Relaxed structures: Pm-3m YZn(100) on I41/a ZrGeO4(001)

2 cells of YZn(100) on 1 of ZrGeO4(001), with [01-1] along [100]; the film is strained by −3.1% and −3.1% in the plane and +3.2% along its normal. The learned potential PET-MAD placed the film on the substrate, for up to three pairs of terminations. DFT then relaxed up to 6 Å on each side of the interface, with the rest of the substrate held and the rest of the film rigid, and the same atoms of each slab alone.

The interface (7 Ge, 28 O, 8 Y, 8 Zn and 7 Zr atoms), relaxed in r2SCAN+rVV10:
58
Lattice="4.8685 0 0 0 4.8685 0 0 0 46.08" pbc="T T F"
O 1.043 1.234 7.023
O 3.822 3.633 7.023
Ge 0 4.867 7.757
Zr 2.433 2.433 7.985
O 3.622 0.885 8.695
O 1.246 3.982 8.695
O 1.318 1.591 9.725
O 3.55 3.276 9.725
Ge 0 2.434 10.549
Zr 2.434 4.867 10.54
O 4.026 1.128 11.401
O 0.843 3.741 11.4
O 1.594 1.137 12.322
O 3.275 3.732 12.322
Zr 0 0 13.19
Ge 2.434 2.434 13.19
O 3.732 1.594 14.058
O 1.137 3.275 14.058
O 1.137 0.84 14.961
O 3.732 4.028 14.961
Ge 2.434 0 15.829
Zr 0 2.434 15.829
O 3.275 1.297 16.696
O 1.594 3.571 16.696
O 0.84 1.297 17.599
O 4.028 3.571 17.599
Ge 0 0 18.467
Zr 2.434 2.434 18.467
O 3.571 0.84 19.335
O 1.297 4.028 19.335
O 1.291 1.585 20.236
O 3.579 3.284 20.236
Zr 2.435 0 21.107
Ge 0 2.434 21.101
O 3.994 1.173 21.98
O 0.876 3.695 21.98
O 1.569 1.157 22.885
O 3.302 3.712 22.886
Zr 0.001 0 23.706
Ge 2.435 2.434 23.73
O 3.567 1.45 24.695
O 1.303 3.418 24.695
Y 2.434 0 26.261
Y 0.001 2.433 26.332
Zn 2.436 2.434 28.187
Zn 0 4.867 28.179
Y 0.001 2.433 30.029
Y 2.435 4.867 29.996
Zn 2.435 2.433 31.83
Zn 0.001 4.867 31.83
Y 0.001 2.433 33.663
Y 2.435 4.867 33.663
Zn 0.003 0 35.495
Zn 2.438 2.434 35.495
Y 0 2.428 37.33
Y 2.435 4.862 37.33
Zn 2.437 2.429 39.041
Zn 0.003 4.863 39.041

The strained slab of Pm-3m YZn(100) alone (8 Y and 8 Zn atoms), relaxed in r2SCAN+rVV10:
16
Lattice="4.8685 0 0 0 4.8685 0 0 0 25.92" pbc="T T F"
Y 0.005 2.431 6.681
Y 2.439 4.865 6.681
Zn 2.439 2.432 8.373
Zn 0.005 4.866 8.373
Y 0.005 2.432 10.236
Y 2.439 4.867 10.236
Zn 2.439 2.433 12.057
Zn 0.005 4.867 12.057
Y 0.005 2.433 13.89
Y 2.439 4.867 13.89
Zn 0.007 0 15.722
Zn 2.441 2.434 15.722
Y 0.004 2.428 17.557
Y 2.438 4.862 17.557
Zn 2.441 2.429 19.268
Zn 0.006 4.863 19.268
